Relaxed structures: P4/nmm BiOF(001) on Pa-3 PtAs2(100)

5 cells of BiOF(001) on 2 of PtAs2(100), with [2-10] along [011]; the film is strained by +1.7% and +1.7% in the plane and −1.5% along its normal. The learned potential PET-MAD placed the film on the substrate, for up to three pairs of terminations. DFT then relaxed up to 6 Å on each side of the interface, with the rest of the substrate held and the rest of the film rigid, and the same atoms of each slab alone.

The interface (64 As, 30 Bi, 30 F, 30 O and 32 Pt atoms), relaxed in r2SCAN+rVV10:
186
Lattice="5.9958 5.9958 0 -5.9958 5.9958 0 0 0 53.76" pbc="T T F"
As -0.77 0.824 6.541
As -2.232 3.82 6.539
As 3.763 3.82 6.539
As -0.77 6.82 6.541
Pt -0.061 3.022 7.32
Pt -2.938 6.016 7.321
Pt 3.057 6.016 7.321
Pt -0.061 9.018 7.32
As 2.292 2.333 7.777
As -5.292 5.333 7.777
As 0.703 5.333 7.777
As 2.292 8.329 7.777
As -0.705 2.29 9.531
As -2.296 5.289 9.536
As 3.699 5.289 9.536
As -0.705 8.286 9.531
Pt 2.99 2.991 10.182
Pt -5.99 5.99 10.182
Pt 0.006 5.99 10.182
Pt 2.99 8.987 10.182
As 0.707 3.704 10.87
As -3.709 6.702 10.872
As 2.287 6.702 10.872
As 0.707 9.699 10.87
As -0.697 0.697 12.482
As -2.301 3.695 12.482
As 3.695 3.695 12.482
As -0.697 6.693 12.482
Pt 0 2.998 13.179
Pt -2.998 5.996 13.179
Pt 2.998 5.996 13.179
Pt 0 8.994 13.179
As 2.301 2.301 13.876
As -5.299 5.299 13.876
As 0.697 5.299 13.876
As 2.301 8.296 13.876
As -0.697 2.301 15.48
As -2.301 5.299 15.48
As 3.695 5.299 15.48
As -0.697 8.296 15.48
Pt 0 0 16.177
Pt -2.998 2.998 16.177
Pt 2.998 2.998 16.177
Pt 0 5.996 16.177
As 0.697 3.695 16.874
As -3.695 6.693 16.874
As 2.301 6.693 16.874
As 0.697 9.691 16.874
As -0.697 0.697 18.478
As -2.301 3.695 18.478
As 3.695 3.695 18.478
As -0.697 6.693 18.478
Pt 0 2.998 19.175
Pt -2.998 5.996 19.175
Pt 2.998 5.996 19.175
Pt 0 8.994 19.175
As 2.301 2.301 19.872
As -5.299 5.299 19.872
As 0.697 5.299 19.872
As 2.301 8.296 19.872
As -0.697 2.301 21.476
As -2.301 5.299 21.476
As 3.695 5.299 21.476
As -0.697 8.296 21.476
Pt 0 0 22.173
Pt -2.998 2.998 22.173
Pt 2.998 2.998 22.173
Pt 0 5.996 22.173
As 0.697 3.695 22.87
As -3.695 6.693 22.87
As 2.301 6.693 22.87
As 0.697 9.691 22.87
As -0.696 0.696 24.478
As -2.288 3.697 24.482
As -0.705 6.689 24.48
As -2.295 9.68 24.468
Pt 0.002 2.99 25.185
Pt -2.992 5.992 25.197
Pt 3.009 5.974 25.165
Pt -0.006 8.983 25.169
As 2.299 8.251 25.808
As 0.694 5.283 25.863
As -3.683 8.285 25.863
As 0.699 11.279 25.858
As -0.683 2.31 27.504
As -2.294 5.329 27.546
As 3.698 5.298 27.473
As -0.676 8.301 27.481
Pt 2.963 2.982 28.035
Pt 2.976 9.001 27.972
Pt 0.025 11.96 28.046
Pt 0.081 5.996 28.051
As 0.743 3.736 28.842
As -3.742 6.785 28.846
As 2.32 6.783 28.787
As 0.77 9.72 28.789
F -0.224 6.733 30.235
F 5.009 6.133 30.266
F -2.625 9.363 30.288
F -1.499 4.132 30.714
F -4.283 5.065 31.187
Bi 1.567 5.149 31.637
Bi -2.06 6.233 31.615
Bi -0.767 10.005 31.609
Bi 0.444 1.487 31.676
Bi 2.752 8.895 31.722
O -1.398 2.15 32.831
O 3.416 4.595 32.808
O -1.39 8.151 32.847
O 1.025 3.37 32.867
O -0.23 5.71 32.887
O 2.15 6.947 32.884
O 5.787 5.79 32.954
O -3.829 6.982 33.026
O -2.616 4.518 33.114
O 0.989 9.332 33.064
Bi -0.75 3.829 34.209
Bi -4.453 5.189 34.213
Bi 3.897 6.383 34.218
Bi 0.311 7.492 34.179
Bi -3.084 8.778 34.188
F 1.732 5.207 35.046
F 0.217 1.675 35.065
F -1.97 6.627 35.085
F 3.053 8.543 35.089
F -0.961 9.896 35.059
F -0.799 3.955 36.891
F -4.396 5.155 36.891
F 3.998 6.354 36.891
F 0.401 7.553 36.891
F -3.197 8.752 36.891
Bi 0.397 1.558 37.745
Bi 1.596 5.156 37.745
Bi -2.001 6.355 37.745
Bi 2.795 8.753 37.745
Bi -0.802 9.952 37.745
O -1.401 2.157 39.02
O 0.998 3.356 39.018
O -2.6 4.555 39.018
O 3.396 4.556 39.02
O -0.201 5.755 39.02
O -3.799 6.954 39.02
O 2.197 6.953 39.018
O -1.401 8.152 39.018
O 0.998 9.352 39.02
O -0.201 11.75 39.018
Bi -0.801 3.956 40.291
Bi -4.399 5.155 40.291
Bi 3.996 6.355 40.291
Bi 0.398 7.554 40.291
Bi -3.199 8.753 40.291
F 0.398 1.559 41.147
F 1.597 5.157 41.147
F -2.001 6.356 41.147
F 2.796 8.754 41.147
F -0.801 9.954 41.147
F -0.639 3.953 42.954
F -4.237 5.152 42.954
F 4.158 6.351 42.954
F 0.56 7.55 42.954
F -3.038 8.749 42.954
Bi 0.263 1.548 43.842
Bi 1.463 5.145 43.842
Bi -2.135 6.344 43.842
Bi 2.662 8.743 43.842
Bi -0.936 9.942 43.842
O -1.445 2.155 45.104
O 0.951 3.356 45.113
O -2.647 4.555 45.113
O 3.352 4.554 45.104
O -0.246 5.753 45.104
O 5.748 5.754 45.113
O -3.843 6.952 45.104
O 2.15 6.953 45.113
O -1.447 8.152 45.113
O 0.953 9.35 45.104
Bi 2.581 2.703 46.399
Bi -1.017 3.902 46.399
Bi -4.614 5.101 46.399
Bi 3.78 6.3 46.399
Bi 0.182 7.5 46.399
F 0.673 1.623 47.242
F 1.872 5.221 47.242
F -1.725 6.42 47.242
F 3.071 8.818 47.242
F -0.526 10.017 47.242

The strained slab of P4/nmm BiOF(001) alone (30 Bi, 30 F and 30 O atoms), relaxed in r2SCAN+rVV10:
90
Lattice="5.9958 5.9958 0 -5.9958 5.9958 0 0 0 30.24" pbc="T T F"
F -1.073 3.75 6.946
F -4.379 5.508 6.943
F 4.149 6.728 6.927
F 0.04 7.723 6.899
F -2.877 8.609 6.96
Bi 3.015 8.725 7.736
Bi -0.817 9.685 7.721
Bi 0.368 1.395 7.756
Bi 1.587 5.114 7.845
Bi -2.102 6.376 7.773
O 0.999 3.359 9.016
O 3.385 4.525 9.015
O -0.186 5.731 8.995
O 2.209 6.893 9.012
O 0.97 9.31 9.012
O -1.411 2.138 9.125
O -2.615 4.528 9.055
O -3.8 6.946 9.099
O -1.414 8.109 9.106
O -0.21 11.751 9.064
Bi 2.686 2.716 10.345
Bi -0.777 4.004 10.348
Bi -4.434 5.002 10.319
Bi 3.998 6.276 10.27
Bi 0.406 7.537 10.322
F 0.54 1.784 11.21
F 1.508 5.051 11.169
F -1.797 6.242 11.193
F 2.596 8.817 11.188
F -0.655 9.967 11.191
F -0.794 3.934 13.019
F -4.392 5.133 13.019
F 4.002 6.332 13.019
F 0.405 7.531 13.019
F -3.192 8.73 13.019
Bi 0.401 1.537 13.873
Bi 1.6 5.134 13.873
Bi -1.997 6.333 13.873
Bi 2.799 8.731 13.873
Bi -0.798 9.931 13.873
O -1.396 2.136 15.148
O 1.002 3.334 15.146
O -2.595 4.533 15.146
O 3.4 4.534 15.148
O -0.197 5.733 15.148
O -3.795 6.932 15.148
O 2.201 6.931 15.146
O -1.396 8.131 15.146
O 1.002 9.331 15.148
O -0.197 11.728 15.146
Bi -0.797 3.935 16.419
Bi -4.394 5.134 16.419
Bi 4 6.333 16.419
Bi 0.402 7.532 16.419
Bi -3.195 8.732 16.419
F 0.402 1.538 17.275
F 1.601 5.135 17.275
F -1.996 6.335 17.275
F 2.8 8.733 17.275
F -0.797 9.932 17.275
F -0.635 3.931 19.083
F -4.232 5.13 19.083
F 4.162 6.329 19.083
F 0.564 7.529 19.083
F -3.033 8.728 19.083
Bi 0.268 1.526 19.97
Bi 1.467 5.124 19.97
Bi -2.131 6.323 19.97
Bi 2.666 8.721 19.97
Bi -0.932 9.92 19.97
O -1.441 2.134 21.232
O 0.955 3.334 21.241
O -2.642 4.533 21.241
O 3.356 4.532 21.232
O -0.241 5.731 21.232
O -3.839 6.931 21.232
O 2.154 6.932 21.241
O -1.443 8.131 21.241
O 0.958 9.329 21.232
O -0.244 11.728 21.241
Bi 2.585 2.682 22.527
Bi -1.012 3.881 22.527
Bi -4.61 5.08 22.527
Bi 3.784 6.279 22.527
Bi 0.187 7.478 22.527
F 0.677 1.602 23.369
F 1.877 5.199 23.369
F -1.721 6.398 23.369
F 3.076 8.797 23.369
F -0.522 9.996 23.369
